Relaxed point defects in Ga2MgGeN4 (Pmn21)

Each is one defect in a periodic cell, named by the atoms that it adds and removes. Nearby atoms may have rearranged, and its site needn't be the most stable one. Unless it was free, the lattice is the bulk crystal's, which may come from another functional.

Ga in place of one N atom (Ga17Ge8Mg8N31, charge -2), loosely relaxed in r2SCAN+rVV10:
64
Lattice="6.4625 5.4955 -5.1685 6.4625 -5.4955 -5.1685 -6.4625 5.4955 -5.1685" pbc="T T T"
N 6.441 4.711 -13.434
Ga 4.822 3.781 -12.892
Ga 8.061 3.782 -12.891
N 1.784 3.584 -11.107
N 6.442 1.145 -10.967
N 4.727 3.721 -10.959
N 8.154 3.721 -10.959
N 1.668 9.172 -10.967
N 3.218 0.845 -10.898
N 9.666 0.845 -10.899
N 3.159 6.327 -10.823
Ga 4.792 1.883 -10.353
Ga 8.091 1.883 -10.353
Ga 1.612 1.841 -10.315
Ge 3.174 4.522 -10.304
Mg 6.44 4.615 -10.341
Ga 1.555 7.336 -10.289
Ga -0.022 4.628 -8.634
N 3.214 -0.967 -8.465
N 9.669 -0.967 -8.464
N -1.615 1.73 -8.376
N 1.572 1.731 -8.374
N 4.907 1.861 -8.42
N 7.974 1.861 -8.42
N 3.314 4.426 -8.449
N -1.569 7.511 -8.364
N 1.524 7.513 -8.363
N 6.441 4.665 -8.271
N 6.44 -0.858 -8.24
Ga 4.764 -1.884 -7.857
Ga 8.117 -1.884 -7.859
Ge -0.022 1.006 -7.752
Ge 6.441 1.013 -7.848
Mg 3.136 6.374 -7.803
Mg 3.268 0.902 -7.722
Mg 9.613 0.902 -7.722
Ga -1.75 3.598 -7.68
Ga 1.707 3.597 -7.678
Ga 4.878 3.666 -7.73
Ga 8.003 3.666 -7.731
Ge -0.022 6.595 -7.714
N 6.44 1.149 -5.998
N 6.442 -4.446 -5.852
N 4.636 -1.911 -5.936
N -0.022 1.057 -5.875
Mg 6.441 -0.917 -5.818
N 4.752 3.676 -5.797
N 3.258 0.831 -5.654
N -1.807 3.604 -5.702
N 1.765 3.605 -5.701
Mg -0.022 4.599 -5.368
Ge -3.287 4.559 -5.153
Ge 3.246 4.56 -5.153
Mg 6.441 4.611 -5.157
Ga 4.809 -3.655 -5.148
Ge 3.246 -0.973 -5.136
Ga -1.669 1.781 -5.148
Ga 1.625 1.782 -5.148
Ga 4.862 1.839 -5.12
N 3.105 -1.069 -3.281
N -1.547 1.776 -3.221
N 1.503 1.776 -3.222
Mg 3.28 0.879 -2.633
Ge -0.022 0.949 -2.55

Ga in place of one N atom (Ga17Ge8Mg8N31, charge +3, atomic moments summing to 0.7 μB), loosely relaxed in r2SCAN+rVV10:
64
Lattice="6.4625 5.4955 -5.1685 6.4625 -5.4955 -5.1685 -6.4625 5.4955 -5.1685" pbc="T T T"
N 6.462 4.67 -13.547
Ga 4.874 3.728 -12.953
Ga 8.055 3.727 -12.966
N 6.461 1.135 -11.034
N 1.772 3.688 -10.98
N 8.044 3.79 -10.957
N 1.726 9.167 -10.972
N 3.163 0.831 -10.921
N 9.748 0.811 -10.943
N 4.903 3.806 -10.942
N 3.223 6.37 -10.898
Ga 6.521 5.293 -10.657
Ga 4.698 1.767 -10.464
Ga 8.226 1.762 -10.472
Ga 1.588 1.867 -10.357
Ge 3.261 4.581 -10.329
Ga 1.601 7.354 -10.322
Mg 6.462 3.097 -9.582
N 3.235 -0.983 -8.465
N 9.695 -0.981 -8.457
N -1.56 1.905 -8.46
N 4.996 1.946 -8.49
N 7.921 1.949 -8.496
N 3.209 4.496 -8.472
N 1.497 1.879 -8.412
N -1.517 7.384 -8.371
N 1.523 7.383 -8.379
N 6.468 -0.802 -8.291
N 0.002 4.714 -8.29
N 6.461 4.696 -8.324
Ge -0.054 0.983 -7.879
Ga 4.852 -1.773 -7.765
Mg 3.241 0.978 -7.813
Ge 6.46 0.973 -7.753
Mg 9.662 0.976 -7.819
Ga -1.596 3.718 -7.796
Ga 1.585 3.701 -7.771
Mg 3.24 6.428 -7.837
Ge 0.003 6.502 -7.76
Ga 8.082 -1.769 -7.741
Ga 4.766 3.744 -7.688
Ga 8.161 3.747 -7.698
N 6.457 -4.423 -5.921
N 6.467 1.062 -5.893
N 4.698 -1.813 -5.837
N -1.698 3.686 -5.84
N 1.695 3.651 -5.818
N 4.739 3.669 -5.795
N 3.257 0.876 -5.73
Mg 6.461 4.626 -5.256
Ga 4.851 -3.635 -5.22
Ge 3.216 -0.911 -5.175
Mg 6.463 -0.89 -5.211
Ge -3.234 4.545 -5.158
Ge 3.226 4.528 -5.153
Mg 0.006 4.634 -5.203
Ga -1.748 1.923 -5.137
Ga 1.727 1.874 -5.095
Ga 4.865 1.856 -5.149
N 3.246 -0.982 -3.316
N -1.504 1.886 -3.25
N 1.531 1.9 -3.197
Mg 3.233 0.939 -2.649
Ge 0.012 1.016 -2.607

Ga in place of one N atom (Ga17Ge8Mg8N31, charge +1, atomic moments summing to 0.7 μB), loosely relaxed in r2SCAN+rVV10:
64
Lattice="6.4625 5.4955 -5.1685 6.4625 -5.4955 -5.1685 -6.4625 5.4955 -5.1685" pbc="T T T"
N 6.461 4.587 -13.721
Ga 4.898 3.722 -12.981
Ga 8.025 3.723 -12.982
N 6.462 1.088 -11.035
N 1.751 3.699 -10.973
N 4.845 3.752 -10.986
N 8.075 3.758 -10.987
N 1.765 9.143 -10.952
N 3.203 0.815 -10.913
N 9.72 0.817 -10.914
N 3.157 6.363 -10.885
Ga 4.739 1.785 -10.449
Ga 8.184 1.786 -10.449
Ga 1.611 1.864 -10.387
Ge 3.257 4.578 -10.341
Ga 1.59 7.342 -10.308
Mg 6.46 3.425 -9.688
N -1.529 1.871 -8.474
N 1.526 1.87 -8.472
N 4.998 1.957 -8.494
N 7.925 1.957 -8.494
N 3.212 4.491 -8.472
N 3.231 -0.983 -8.449
N 9.692 -0.983 -8.448
N -1.516 7.356 -8.369
N 1.515 7.356 -8.369
N 6.462 -0.79 -8.285
N -0.001 4.686 -8.284
N 6.462 4.657 -8.087
Ge -0.003 0.893 -7.936
Mg 3.238 0.976 -7.804
Ge 6.462 1.004 -7.776
Mg 9.685 0.976 -7.804
Ga -1.59 3.664 -7.778
Ga 1.588 3.663 -7.777
Mg 3.222 6.415 -7.8
Ga 4.844 -1.765 -7.729
Ga 8.08 -1.764 -7.727
Ga 4.756 3.721 -7.67
Ga 8.167 3.721 -7.67
Ge 0 6.476 -7.75
N 6.462 -4.392 -5.917
N 6.463 1.072 -5.907
N 4.709 -1.797 -5.806
N -1.696 3.638 -5.815
N 1.696 3.638 -5.814
N 4.698 3.649 -5.783
Ga 0.008 0.287 -5.715
N 3.307 0.869 -5.716
Mg 6.462 4.612 -5.403
Ga 4.849 -3.631 -5.22
Ge 3.205 -0.916 -5.173
Mg 6.461 -0.882 -5.206
Mg 0 4.596 -5.196
Ga -1.744 1.842 -5.076
Ga 1.746 1.845 -5.071
Ga 4.874 1.848 -5.139
Ge -3.209 4.529 -5.142
Ge 3.208 4.531 -5.142
N 3.249 -1.004 -3.304
N -1.55 1.906 -3.156
N 1.551 1.908 -3.152
Mg 3.241 0.919 -2.63
Ge 0.001 1.02 -2.612

Ga in place of one N atom (Ga17Ge8Mg8N31, charge +5, atomic moments summing to 0.6 μB), loosely relaxed in r2SCAN+rVV10:
64
Lattice="6.4625 5.4955 -5.1685 6.4625 -5.4955 -5.1685 -6.4625 5.4955 -5.1685" pbc="T T T"
N 6.462 4.655 -13.429
Ga 4.829 3.725 -12.887
Ga 8.095 3.725 -12.887
N 6.462 1.056 -11.04
N 4.694 3.677 -10.97
N 8.231 3.677 -10.97
N 1.75 9.197 -10.962
N 3.298 0.814 -10.88
N 9.627 0.813 -10.88
N 1.612 3.631 -10.852
N 3.22 6.343 -10.857
Ga 1.715 1.699 -10.457
Ga 1.638 7.38 -10.353
Ga 4.818 1.873 -10.333
Ga 8.107 1.873 -10.333
Ge 3.202 4.556 -10.303
Mg 6.462 4.565 -10.34
Ga 0 3.213 -9.304
N 3.241 -1.005 -8.419
N 9.683 -1.005 -8.419
N -1.413 1.921 -8.445
N 1.413 1.921 -8.445
N 4.915 1.915 -8.419
N 8.009 1.915 -8.419
N 3.249 4.498 -8.442
N -1.534 7.375 -8.408
N 1.533 7.375 -8.408
N 6.462 4.69 -8.274
N 6.462 -0.766 -8.145
Ga 4.835 -1.842 -7.778
Ga 8.089 -1.842 -7.777
Mg 3.263 0.919 -7.767
Mg 9.661 0.919 -7.767
Ge 6.462 1.141 -7.819
Mg 3.209 6.417 -7.782
Ge 0 0.893 -7.651
Ga 4.89 3.724 -7.724
Ga 8.035 3.724 -7.724
Ge 0 6.766 -7.681
Ga -1.939 3.561 -7.545
Ga 1.939 3.56 -7.544
Mg 6.461 -0.669 -6.014
N 6.462 1.26 -5.944
N 6.462 -4.461 -5.842
N 0 1.026 -5.823
N 4.713 3.701 -5.793
N 4.849 -1.865 -5.685
N 3.243 0.847 -5.688
N -1.695 3.643 -5.714
N 1.695 3.643 -5.714
Ga 4.747 -3.797 -5.288
Ga 4.825 1.885 -5.185
Mg 6.462 4.563 -5.175
Ge 3.26 -0.939 -5.135
Ga -1.622 1.783 -5.101
Ga 1.622 1.783 -5.1
Ge -3.229 4.547 -5.112
Ge 3.229 4.547 -5.111
Mg 0 4.619 -5.108
N 3.213 -0.998 -3.273
N -1.52 1.844 -3.168
N 1.52 1.844 -3.167
Mg 3.253 0.921 -2.614
Ge 0 0.965 -2.556

Ga in place of one N atom (Ga17Ge8Mg8N31, charge -1, atomic moments summing to 0.6 μB), loosely relaxed in r2SCAN+rVV10:
64
Lattice="6.4625 5.4955 -5.1685 6.4625 -5.4955 -5.1685 -6.4625 5.4955 -5.1685" pbc="T T T"
N 6.441 4.708 -13.441
Ga 4.821 3.785 -12.904
Ga 8.061 3.785 -12.904
N 1.767 3.606 -11.053
N 6.44 1.111 -10.998
N 4.734 3.708 -10.971
N 8.147 3.706 -10.971
N 1.675 9.179 -10.974
N 3.224 0.848 -10.899
N 9.657 0.847 -10.901
N 3.17 6.334 -10.829
Ga 4.802 1.875 -10.352
Ga 8.078 1.871 -10.354
Mg 6.441 4.619 -10.352
Ga 1.617 1.826 -10.32
Ge 3.203 4.531 -10.31
Ga 1.576 7.356 -10.302
N 3.225 -0.979 -8.471
N 9.657 -0.979 -8.47
N 3.331 4.439 -8.457
Ga -0.021 4.601 -8.52
N -1.62 1.712 -8.382
N 1.576 1.714 -8.381
N 4.919 1.861 -8.411
N 7.962 1.859 -8.413
N -1.578 7.512 -8.378
N 1.533 7.513 -8.378
N 6.442 4.675 -8.281
N 6.441 -0.86 -8.205
Ga 4.764 -1.884 -7.826
Ga 8.118 -1.884 -7.826
Ge -0.021 0.999 -7.751
Ge 6.441 1.008 -7.814
Mg 3.147 6.382 -7.804
Mg 3.276 0.89 -7.73
Mg 9.606 0.889 -7.73
Ga -1.815 3.558 -7.712
Ga 1.774 3.559 -7.711
Ga 4.891 3.675 -7.736
Ga 7.993 3.672 -7.738
Ge -0.022 6.65 -7.74
N 6.441 -4.438 -5.859
N 4.653 -1.892 -5.885
N -0.022 1.062 -5.878
N 6.44 1.116 -5.943
Mg 6.441 -0.927 -5.818
N 4.745 3.683 -5.805
N 3.25 0.835 -5.661
N -1.789 3.619 -5.741
N 1.746 3.617 -5.741
Mg -0.021 4.594 -5.283
Ga 4.801 -3.673 -5.152
Ga -1.661 1.796 -5.153
Ga 1.618 1.794 -5.152
Ge -3.275 4.562 -5.161
Ge 3.232 4.561 -5.161
Mg 6.441 4.617 -5.164
Ge 3.216 -0.967 -5.142
Ga 4.84 1.859 -5.133
N 3.089 -1.057 -3.289
N -1.546 1.791 -3.223
N 1.503 1.791 -3.222
Mg 3.271 0.886 -2.634
Ge -0.021 0.957 -2.556

Ga in place of one Mg atom (Ga17Ge8Mg7N32, charge +1), relaxed in r2SCAN+rVV10:
64
Lattice="6.4625 5.4955 -5.1685 6.4625 -5.4955 -5.1685 -6.4625 5.4955 -5.1685" pbc="T T T"
N 6.465 4.652 -13.439
Ga 4.849 3.667 -12.923
Ga 8.081 3.667 -12.924
N 6.465 1.034 -11.062
N 4.713 3.647 -10.979
N 8.218 3.647 -10.979
N 1.641 3.703 -10.952
N 1.712 9.141 -10.98
N 3.22 0.846 -10.863
N 9.711 0.846 -10.863
N 3.234 6.337 -10.872
Mg 6.465 4.579 -10.382
Ga 1.608 1.821 -10.331
Ga 4.837 1.821 -10.337
Ga 8.094 1.821 -10.337
Ge 3.228 4.552 -10.322
Ga 1.639 7.323 -10.333
N 3.24 -1.042 -8.462
N 9.689 -1.043 -8.462
N 3.231 4.457 -8.459
N -1.507 1.839 -8.394
N 1.513 1.839 -8.394
N 4.956 1.835 -8.387
N 7.974 1.835 -8.387
N 0.002 4.659 -8.361
N -1.515 7.333 -8.397
N 1.52 7.333 -8.397
N 6.465 -0.84 -8.295
N 6.465 4.657 -8.296
Ga 4.866 -1.825 -7.77
Ga 8.064 -1.825 -7.77
Mg 3.232 0.903 -7.787
Ge 6.465 0.947 -7.765
Mg 9.698 0.903 -7.787
Ga -1.62 3.654 -7.752
Ga 1.624 3.655 -7.752
Ga 4.863 3.668 -7.758
Ga 8.067 3.668 -7.758
Mg 3.237 6.401 -7.777
Ge 0.002 6.475 -7.76
Ge 0.002 0.958 -7.741
N 6.466 -4.461 -5.883
N 0.003 1.038 -5.872
N 6.465 0.953 -5.853
N 4.827 -1.793 -5.784
N 4.756 3.646 -5.811
N -1.712 3.665 -5.818
N 1.718 3.665 -5.818
N 3.234 0.841 -5.703
Ga 4.861 -3.675 -5.162
Ge 3.24 -0.944 -5.153
Ga 6.465 -0.893 -5.176
Ga -1.616 1.833 -5.167
Ga 1.622 1.834 -5.167
Ga 4.828 1.828 -5.165
Ge -3.235 4.535 -5.168
Ge 3.24 4.535 -5.168
Mg 0.002 4.592 -5.197
Mg 6.465 4.59 -5.189
N 3.236 -1.038 -3.29
N -1.513 1.845 -3.219
N 1.517 1.845 -3.219
Mg 3.23 0.906 -2.609
Ge 0.002 0.957 -2.587

Ge in place of one N atom (Ga16Ge9Mg8N31, charge +1, atomic moments summing to 1.4 μB), loosely relaxed in r2SCAN+rVV10:
64
Lattice="6.4625 5.4955 -5.1685 6.4625 -5.4955 -5.1685 -6.4625 5.4955 -5.1685" pbc="T T T"
N 6.462 4.671 -13.444
Ga 4.837 3.753 -12.902
Ga 8.087 3.753 -12.902
N 6.463 1.089 -11
N 1.765 3.614 -11.019
N 4.746 3.695 -10.966
N 8.179 3.695 -10.966
N 1.715 9.174 -10.981
N 3.246 0.845 -10.884
N 9.679 0.846 -10.884
N 3.204 6.334 -10.836
Mg 6.462 4.604 -10.357
Ga 1.635 1.811 -10.334
Ga 4.82 1.868 -10.342
Ga 8.105 1.868 -10.342
Ge 3.222 4.534 -10.323
Ga 1.614 7.357 -10.315
N 3.246 -1.012 -8.472
N 9.679 -1.013 -8.472
Ge -0.001 4.571 -8.546
N -1.575 1.711 -8.386
N 1.574 1.711 -8.386
N 4.933 1.871 -8.406
N 7.991 1.87 -8.406
N 3.268 4.451 -8.45
N -1.554 7.463 -8.38
N 1.554 7.464 -8.38
N 6.462 4.672 -8.286
N 6.462 -0.842 -8.18
Ga 4.791 -1.887 -7.81
Ga 8.133 -1.887 -7.81
Ge 6.462 1.038 -7.797
Mg 3.194 6.4 -7.782
Ge -0.001 0.947 -7.737
Mg 3.299 0.86 -7.743
Mg 9.625 0.86 -7.743
Ga 4.894 3.685 -7.74
Ga 8.031 3.685 -7.74
Ge 0 6.696 -7.709
Ga -1.86 3.443 -7.649
Ga 1.86 3.443 -7.649
N 6.462 -4.451 -5.857
N 4.697 -1.882 -5.85
Mg 6.462 -0.909 -5.906
N 0 1.05 -5.874
N 6.462 1.12 -5.919
N -1.736 3.629 -5.75
N 1.736 3.629 -5.751
N 4.747 3.679 -5.812
N 3.259 0.838 -5.668
Ga 4.827 -3.685 -5.166
Ge 3.241 -0.962 -5.154
Ge -3.25 4.562 -5.159
Mg 0 4.605 -5.187
Ge 3.25 4.562 -5.158
Mg 6.462 4.599 -5.174
Ga -1.627 1.783 -5.14
Ga 1.627 1.783 -5.14
Ga 4.848 1.862 -5.146
N 3.194 -1.045 -3.281
N -1.519 1.797 -3.216
N 1.519 1.797 -3.216
Mg 3.267 0.904 -2.613
Ge 0 0.956 -2.553

Ge in place of one N atom (Ga16Ge9Mg8N31, charge +3), loosely relaxed in r2SCAN+rVV10:
64
Lattice="6.4625 5.4955 -5.1685 6.4625 -5.4955 -5.1685 -6.4625 5.4955 -5.1685" pbc="T T T"
N 6.462 4.574 -13.777
Ga 4.897 3.717 -13.043
Ga 8.03 3.715 -13.048
N 6.462 1.1 -11.055
N 1.801 3.692 -10.974
N 4.956 3.892 -10.997
N 7.971 3.888 -11.002
N 3.202 0.845 -10.909
N 9.719 0.843 -10.908
Ge 6.478 5.431 -10.932
N 3.234 6.381 -10.895
N 1.791 9.143 -10.939
Ga 4.761 1.77 -10.456
Ga 8.163 1.774 -10.459
Ga 1.615 1.871 -10.353
Ge 3.279 4.6 -10.331
Ga 1.605 7.346 -10.308
Mg 6.457 3.316 -9.534
N 3.243 -0.985 -8.451
N 5.002 1.964 -8.502
N 7.918 1.967 -8.504
N 3.208 4.488 -8.474
N 9.683 -0.985 -8.449
N -1.517 1.854 -8.424
N 1.513 1.853 -8.423
N -1.527 7.348 -8.367
N 1.527 7.347 -8.37
N 6.463 -0.799 -8.266
N 0 4.687 -8.313
Ge -0.002 0.848 -7.976
N 6.462 4.637 -8.008
Mg 3.249 0.974 -7.815
Ge 6.461 0.994 -7.766
Mg 9.672 0.974 -7.819
Ga -1.574 3.674 -7.789
Ga 1.573 3.673 -7.785
Mg 3.233 6.411 -7.796
Ge 0 6.469 -7.775
Ga 4.847 -1.773 -7.729
Ga 8.081 -1.773 -7.725
Ga 4.728 3.72 -7.646
Ga 8.195 3.721 -7.647
N 6.461 -4.36 -5.895
N 6.461 1.077 -5.899
N 4.665 -1.806 -5.81
N 4.671 3.648 -5.771
N -1.673 3.67 -5.827
N 1.672 3.661 -5.823
N 3.228 0.883 -5.724
Mg 6.462 4.605 -5.463
Ga 4.845 -3.626 -5.186
Ge 3.185 -0.899 -5.166
Mg 6.463 -0.895 -5.229
Mg 0.002 4.626 -5.18
Ga -1.776 1.936 -5.059
Ga 1.758 1.921 -5.051
Ga 4.853 1.852 -5.138
Ge 3.196 4.549 -5.14
Ge -3.199 4.554 -5.142
N 3.253 -1.009 -3.309
N -1.521 1.886 -3.192
N 1.524 1.889 -3.18
Mg 3.23 0.915 -2.63
Ge 0.002 0.998 -2.58

Ge in place of one N atom (Ga16Ge9Mg8N31, charge +5), loosely relaxed in r2SCAN+rVV10:
64
Lattice="6.4625 5.4955 -5.1685 6.4625 -5.4955 -5.1685 -6.4625 5.4955 -5.1685" pbc="T T T"
N 6.463 4.701 -13.461
Ga 4.849 3.722 -12.947
Ga 8.076 3.721 -12.946
N 6.462 1.138 -11.025
N 1.785 3.684 -11
N 1.707 9.174 -10.982
N 3.155 0.83 -10.935
N 9.768 0.83 -10.934
N 4.92 3.814 -10.928
N 8.005 3.813 -10.927
N 3.206 6.373 -10.901
Ge 6.463 5.105 -10.576
Ga 4.695 1.723 -10.454
Ga 8.23 1.726 -10.456
Ga 1.612 1.876 -10.399
Ge 3.247 4.596 -10.325
Ga 1.582 7.358 -10.318
Mg 6.458 2.963 -9.517
N 3.226 -0.984 -8.465
N 9.698 -0.983 -8.466
N 4.992 1.926 -8.477
N 7.929 1.928 -8.479
N 3.207 4.509 -8.477
N 6.463 4.724 -8.461
N -1.535 1.904 -8.41
N 1.534 1.904 -8.41
N -1.517 7.399 -8.37
N 1.516 7.399 -8.37
N 6.462 -0.814 -8.282
N -0.001 4.724 -8.293
Ge -0.001 1.007 -8.077
Ga 4.847 -1.77 -7.763
Ga 8.078 -1.77 -7.763
Mg 3.26 0.963 -7.805
Mg 9.663 0.964 -7.808
Ga -1.585 3.745 -7.776
Ga 1.584 3.745 -7.776
Mg 3.231 6.436 -7.827
Ge 0 6.511 -7.756
Ge 6.462 0.947 -7.726
Ga 4.741 3.729 -7.707
Ga 8.181 3.73 -7.706
N 6.462 -4.434 -5.923
N 6.462 1.054 -5.878
N 4.681 -1.812 -5.833
N -1.709 3.699 -5.832
N 1.709 3.698 -5.833
N 4.754 3.678 -5.814
N 3.255 0.876 -5.73
Ga 4.85 -3.62 -5.23
Ge 3.218 -0.902 -5.156
Mg 6.463 -0.893 -5.214
Ge -3.254 4.551 -5.16
Mg 0 4.632 -5.191
Ge 3.253 4.551 -5.159
Mg 6.462 4.612 -5.231
Ga 4.879 1.862 -5.149
Ga -1.842 1.966 -5.109
Ga 1.836 1.963 -5.11
N 3.254 -0.988 -3.309
N -1.514 1.887 -3.253
N 1.513 1.888 -3.253
Mg 3.23 0.94 -2.66
Ge 0 1.031 -2.619

Ge in place of one N atom (Ga16Ge9Mg8N31, charge -1), loosely relaxed in r2SCAN+rVV10:
64
Lattice="6.4625 5.4955 -5.1685 6.4625 -5.4955 -5.1685 -6.4625 5.4955 -5.1685" pbc="T T T"
N 6.44 4.699 -13.444
Ga 4.821 3.768 -12.9
Ga 8.059 3.769 -12.9
N 1.776 3.597 -11.08
N 6.441 1.12 -10.979
N 4.733 3.71 -10.966
N 8.149 3.709 -10.967
N 1.675 9.175 -10.974
N 3.221 0.846 -10.895
N 9.662 0.846 -10.897
N 3.168 6.331 -10.829
Ga 1.615 1.835 -10.324
Ga 4.795 1.878 -10.348
Ga 8.088 1.877 -10.349
Ge 3.19 4.526 -10.314
Mg 6.441 4.617 -10.348
Ga 1.567 7.347 -10.307
Ge -0.023 4.61 -8.597
N 3.213 -0.983 -8.468
N 9.668 -0.982 -8.467
N 3.299 4.437 -8.452
N -1.606 1.741 -8.379
N 1.563 1.741 -8.379
N 4.912 1.863 -8.416
N 7.971 1.864 -8.417
N -1.567 7.486 -8.373
N 1.522 7.486 -8.373
N 6.442 4.672 -8.276
N 6.441 -0.852 -8.22
Ga 4.766 -1.879 -7.836
Ga 8.116 -1.88 -7.837
Ge -0.021 0.99 -7.753
Ge 6.442 1.019 -7.829
Mg 3.159 6.386 -7.8
Mg 3.266 0.894 -7.734
Mg 9.616 0.894 -7.733
Ga -1.792 3.566 -7.67
Ga 1.747 3.566 -7.671
Ga 4.877 3.674 -7.738
Ga 8.007 3.675 -7.739
Ge -0.023 6.636 -7.703
N 6.439 1.14 -5.974
N 6.442 -4.441 -5.857
N 4.644 -1.9 -5.911
N -0.022 1.059 -5.88
Mg 6.441 -0.914 -5.82
N 4.743 3.68 -5.805
N 3.251 0.835 -5.662
N -1.792 3.617 -5.718
N 1.749 3.616 -5.719
Mg -0.021 4.597 -5.288
Ga 4.806 -3.662 -5.156
Ga 1.62 1.787 -5.15
Ge -3.283 4.56 -5.156
Ge 3.239 4.561 -5.155
Mg 6.44 4.612 -5.17
Ge 3.229 -0.97 -5.147
Ga -1.662 1.788 -5.15
Ga 4.849 1.852 -5.138
N 3.121 -1.057 -3.285
N -1.544 1.791 -3.224
N 1.5 1.79 -3.225
Mg 3.26 0.891 -2.63
Ge -0.021 0.957 -2.555

Ge in place of one N atom (Ga16Ge9Mg8N31, charge +2, atomic moments summing to 0.7 μB), loosely relaxed in r2SCAN+rVV10:
64
Lattice="6.4625 5.4955 -5.1685 6.4625 -5.4955 -5.1685 -6.4625 5.4955 -5.1685" pbc="T T T"
N 6.461 4.594 -13.72
Ga 4.893 3.719 -12.997
Ga 8.029 3.72 -13
N 6.462 1.082 -11.042
N 1.764 3.685 -10.976
N 4.871 3.79 -10.993
N 8.044 3.806 -10.994
N 3.207 0.825 -10.909
N 9.717 0.829 -10.908
N 3.16 6.359 -10.893
N 1.771 9.144 -10.945
Ga 4.753 1.78 -10.451
Ga 8.168 1.782 -10.45
Ga 1.617 1.861 -10.373
Ge 3.256 4.577 -10.338
Ga 1.585 7.343 -10.306
Mg 6.458 3.419 -9.65
N 5.002 1.963 -8.499
N 7.921 1.964 -8.5
N 3.21 4.489 -8.473
N 3.237 -0.988 -8.45
N 9.687 -0.987 -8.449
N -1.526 1.862 -8.446
N 1.525 1.862 -8.447
N -1.518 7.355 -8.369
N 1.518 7.355 -8.368
N 6.462 -0.794 -8.277
N -0.001 4.685 -8.296
N 6.462 4.653 -8.056
Ge 0 0.887 -7.968
Mg 3.254 0.972 -7.813
Ge 6.462 1.003 -7.776
Mg 9.67 0.972 -7.813
Ga -1.585 3.671 -7.78
Ga 1.584 3.671 -7.78
Mg 3.223 6.412 -7.795
Ge 0 6.472 -7.757
Ga 4.846 -1.772 -7.732
Ga 8.078 -1.771 -7.73
Ga 4.749 3.72 -7.661
Ga 8.174 3.72 -7.662
N 6.462 -4.381 -5.904
N 6.463 1.071 -5.908
N 4.695 -1.81 -5.809
N -1.69 3.638 -5.819
N 1.691 3.641 -5.819
N 4.691 3.651 -5.776
Ge 0.011 0.252 -5.719
N 3.305 0.868 -5.724
Mg 6.462 4.61 -5.414
Ga 4.845 -3.633 -5.204
Ge 3.206 -0.914 -5.17
Mg 6.461 -0.89 -5.22
Mg 0 4.598 -5.187
Ga -1.799 1.868 -5.073
Ga 1.8 1.872 -5.073
Ga 4.879 1.85 -5.138
Ge -3.207 4.536 -5.141
Ge 3.206 4.539 -5.141
N 3.25 -1.007 -3.305
N -1.538 1.893 -3.18
N 1.539 1.895 -3.178
Mg 3.239 0.917 -2.627
Ge 0.001 1.011 -2.594

Ge in place of one N atom (Ga16Ge9Mg8N31, charge +4, atomic moments summing to 0.7 μB), loosely relaxed in r2SCAN+rVV10:
64
Lattice="6.4625 5.4955 -5.1685 6.4625 -5.4955 -5.1685 -6.4625 5.4955 -5.1685" pbc="T T T"
N 6.462 4.757 -13.429
Ga 4.874 3.745 -12.948
Ga 8.052 3.744 -12.95
N 9.776 0.823 -10.951
N 6.462 1.138 -11.025
N 1.783 3.682 -11.014
N 1.7 9.172 -10.964
N 3.146 0.826 -10.947
N 4.908 3.783 -10.922
N 8.024 3.775 -10.925
N 3.215 6.369 -10.909
Ga 4.682 1.73 -10.463
Ga 8.242 1.729 -10.464
Ge 6.473 5.102 -10.525
Ga 1.594 1.872 -10.382
Ge 3.25 4.586 -10.333
Ga 1.59 7.356 -10.317
Mg 6.461 2.944 -9.51
N 3.225 -0.984 -8.467
N 9.699 -0.984 -8.466
N -1.548 1.926 -8.454
N 4.989 1.914 -8.475
N 7.933 1.915 -8.475
N 3.223 4.515 -8.481
N 1.537 1.922 -8.445
N 6.462 4.667 -8.369
N -1.516 7.407 -8.368
N 1.514 7.406 -8.37
N 6.463 -0.82 -8.295
N -0.001 4.73 -8.298
Ga 4.845 -1.78 -7.779
Ga 8.08 -1.779 -7.775
Mg 3.241 0.968 -7.82
Mg 9.679 0.968 -7.821
Ge -0.01 1.095 -7.847
Ga -1.597 3.742 -7.796
Ga 1.594 3.74 -7.794
Mg 3.24 6.446 -7.846
Ge 0 6.514 -7.757
Ge 6.461 0.938 -7.727
Ga 4.75 3.723 -7.688
Ga 8.173 3.723 -7.689
N 6.462 -4.426 -5.941
N 6.462 1.047 -5.877
N 4.683 -1.814 -5.849
N -1.715 3.712 -5.846
N 1.713 3.707 -5.843
N 4.762 3.676 -5.794
N 3.247 0.872 -5.74
Ga 4.865 -3.624 -5.22
Ge 3.216 -0.912 -5.166
Mg 6.463 -0.904 -5.219
Ga 1.791 1.949 -5.154
Ga -1.787 1.951 -5.164
Ge 3.254 4.549 -5.16
Ge -3.255 4.55 -5.16
Mg 0 4.635 -5.206
Mg 6.462 4.65 -5.187
Ga 4.873 1.86 -5.147
N 3.237 -0.978 -3.315
N -1.5 1.879 -3.288
N 1.502 1.88 -3.281
Mg 3.222 0.95 -2.673
Ge 0 1.009 -2.623
